Relaxed structures: Mo2C on InP(001)

The contact is strained to fit the semiconductor's face, in one or more orientations, and the learned potential PET-MAD chose the terminations. DFT then relaxed each cell, with the semiconductor's middle held.

A periodic cell with two interfaces (C32In48Mo80P57), relaxed in r2SCAN:
217
Lattice="4.1745 4.1745 0 -12.5235 12.5235 0 4.1954 -6.4263 38.5523" pbc="T T T"
P 0 2.087 0
P -4.174 6.262 0
P 0 6.262 0
P -8.349 10.436 0
P -4.175 10.436 0
P -8.349 14.611 0
In -2.087 2.087 1.476
In 2.087 2.087 1.476
In -6.262 6.262 1.476
In -2.087 6.262 1.476
In -10.436 10.436 1.476
In -6.262 10.436 1.476
P -2.087 4.174 2.952
P 2.087 4.175 2.952
P -6.262 8.349 2.952
P -2.087 8.349 2.952
P -10.436 12.524 2.952
P -6.262 12.524 2.952
In 0 0 4.428
In -4.174 4.175 4.428
In 0 4.174 4.428
In -8.349 8.349 4.428
In -4.174 8.349 4.428
In -8.349 12.523 4.428
P -0.031 2.093 5.913
P -4.118 6.263 5.914
P 0.028 6.268 5.91
P -8.341 10.435 5.882
P -4.198 10.443 5.905
P -8.33 14.604 5.92
In -6.248 6.277 7.311
In 2.07 2.109 7.352
In -2.023 6.207 7.425
In -10.391 10.348 7.38
In -6.293 10.516 7.389
In -2.095 2.171 7.45
P 2.139 -0.045 8.785
P 1.978 4.202 8.822
P -6.285 8.381 8.79
P -1.977 8.374 8.781
P -6.211 12.515 8.988
P -1.984 4.212 9.061
In -0.021 -0.065 10.091
In -4.121 8.331 10.101
In -4.159 4.367 10.42
In -8.421 12.638 10.397
In -8.178 8.162 10.482
In 0.134 4.292 10.698
P 3.736 2.305 11.928
P 0.07 1.545 12.02
P -4.361 6.611 11.963
P -0.547 6.613 12.035
P -3.809 10.025 12.001
P -9.447 9.627 12.249
P -7.293 11.176 12.256
Mo 1.46 -1.496 13.448
Mo 3.711 0.394 13.434
Mo 0.592 3.482 13.352
Mo -4.825 4.608 13.357
Mo -7.976 7.795 13.433
Mo -1.745 1.631 13.54
Mo -2.532 6.519 13.496
Mo -5.759 9.698 13.462
Mo 3.015 3.05 14.196
Mo -5.194 7.264 14.202
Mo -3.046 9.323 14.231
Mo -6.258 12.472 14.204
Mo 0.953 0.948 14.264
Mo 0.031 6.197 14.338
Mo -8.387 10.406 14.29
Mo -2.086 4.118 14.396
C -0.87 0.726 15.145
C 2.834 1.242 15.115
C -4.003 3.894 15.134
C -0.2 4.316 15.12
C -7.047 6.993 15.11
C -3.384 7.468 15.126
C -10.258 10.152 15.13
C -6.494 10.61 15.135
Mo 2.548 -0.576 16.111
Mo 4.662 1.441 16.087
Mo -0.613 2.542 16.142
Mo -3.75 5.669 16.143
Mo -1.599 7.688 16.138
Mo -6.875 8.793 16.099
Mo -4.703 10.825 16.09
Mo 1.53 4.559 16.17
Mo -0.011 -0.085 16.922
Mo 2.04 2.043 16.922
Mo -6.253 6.181 16.929
Mo -4.21 8.308 16.914
Mo -9.412 9.311 16.932
Mo -3.146 3.059 16.958
Mo -1.085 5.151 16.964
Mo -7.332 11.426 16.953
C 3.351 -1.404 17.87
C 0.219 1.721 17.889
C 3.874 2.25 17.855
C -2.926 4.873 17.895
C 0.727 5.4 17.909
C -6.039 7.997 17.864
C -2.411 8.53 17.888
C -5.511 11.647 17.86
Mo 1.534 -1.61 18.819
Mo 3.665 0.443 18.792
Mo -1.601 1.538 18.83
Mo 0.527 3.566 18.833
Mo -2.609 6.705 18.841
Mo -7.86 7.783 18.809
Mo -5.737 9.835 18.81
Mo -4.746 4.662 18.851
Mo 1.031 0.919 19.642
Mo 3.067 3.066 19.627
Mo -8.35 10.332 19.641
Mo -6.306 12.466 19.65
Mo -2.123 4.063 19.678
Mo -0.073 6.197 19.674
Mo -5.24 7.202 19.65
Mo -3.198 9.326 19.679
C 2.352 -2.389 20.595
C -0.785 0.707 20.597
C 2.871 1.25 20.579
C -3.929 3.866 20.621
C -0.272 4.371 20.593
C -7.055 6.997 20.6
C -3.413 7.514 20.631
C -6.515 10.64 20.596
Mo 2.567 -0.579 21.547
Mo 4.683 1.478 21.516
Mo -0.583 2.532 21.521
Mo 1.543 4.592 21.534
Mo -6.84 8.807 21.543
Mo -3.711 5.68 21.576
Mo -1.581 7.706 21.561
Mo -4.714 10.875 21.555
Mo 2.071 2.091 22.333
Mo -7.325 11.492 22.33
Mo 0.056 -0.071 22.363
Mo -3.136 3.041 22.395
Mo -1.104 5.149 22.359
Mo -6.233 6.192 22.366
Mo -4.203 8.344 22.407
Mo -9.343 9.331 22.357
C 3.408 -1.375 23.334
C 0.297 1.766 23.319
C 3.837 2.307 23.347
C -2.353 8.569 23.341
C -2.864 4.813 23.421
C 0.67 5.38 23.35
C -6.02 7.954 23.366
C -5.562 11.747 23.388
Mo -1.601 1.473 24.072
Mo -5.856 9.842 24.123
Mo 1.532 -1.719 24.169
Mo 3.598 0.455 24.245
Mo -2.585 6.719 24.179
Mo -7.893 7.734 24.249
Mo 0.443 3.59 24.332
Mo -4.677 4.655 24.295
Mo 4.307 -2.17 25.01
Mo 1.159 0.938 24.981
Mo 3.058 3.259 25.042
Mo -0.185 6.267 25.026
Mo -3.18 9.434 25.017
Mo 6.212 0.114 25.139
Mo -5.203 7.188 25.114
Mo -2.056 3.875 25.193
P -0.737 1.711 26.296
P 0.818 -1.109 26.384
P -3.17 7.399 26.392
P -5.162 9.528 26.359
P 4.149 -0.337 26.523
P -8.457 8.49 26.521
P -4.104 3.961 26.566
P -0.042 4.547 26.613
In 2.196 3.872 27.856
In -6.375 7.952 28.011
In 6.243 -0.249 28.194
In -2.021 3.94 28.241
In 2.287 -0.253 28.317
In -1.782 8.108 28.382
P -2.06 1.769 29.604
P 2.107 1.924 29.61
P -6.3 10.129 29.621
P 2.137 -2.36 29.746
P -6.243 6.06 29.715
P -2.007 5.999 29.782
In 0.009 1.886 31.108
In -4.225 10.235 31.127
In 4.227 -2.3 31.208
In 4.173 1.907 31.154
In 0.113 6.023 31.198
In -4.136 6.086 31.201
P 0.022 -0.178 32.633
P 4.19 -0.181 32.644
P -4.15 3.974 32.644
P -4.156 8.179 32.649
P 4.196 -4.397 32.653
P 0.03 3.942 32.655
In 2.108 -0.165 34.125
In 6.283 -0.165 34.125
In -2.066 4.01 34.125
In 2.108 4.01 34.125
In -6.241 8.184 34.125
In -2.066 8.184 34.125
P 2.108 -2.252 35.6
P 6.283 -2.252 35.6
P -2.066 1.923 35.6
P 2.108 1.923 35.6
P -6.241 6.097 35.6
P -2.066 6.097 35.6
In 4.195 -2.252 37.076
In 0.021 1.923 37.076
In 4.195 1.923 37.076
In -4.154 6.097 37.076
In 0.021 6.097 37.076
In -4.154 10.272 37.076
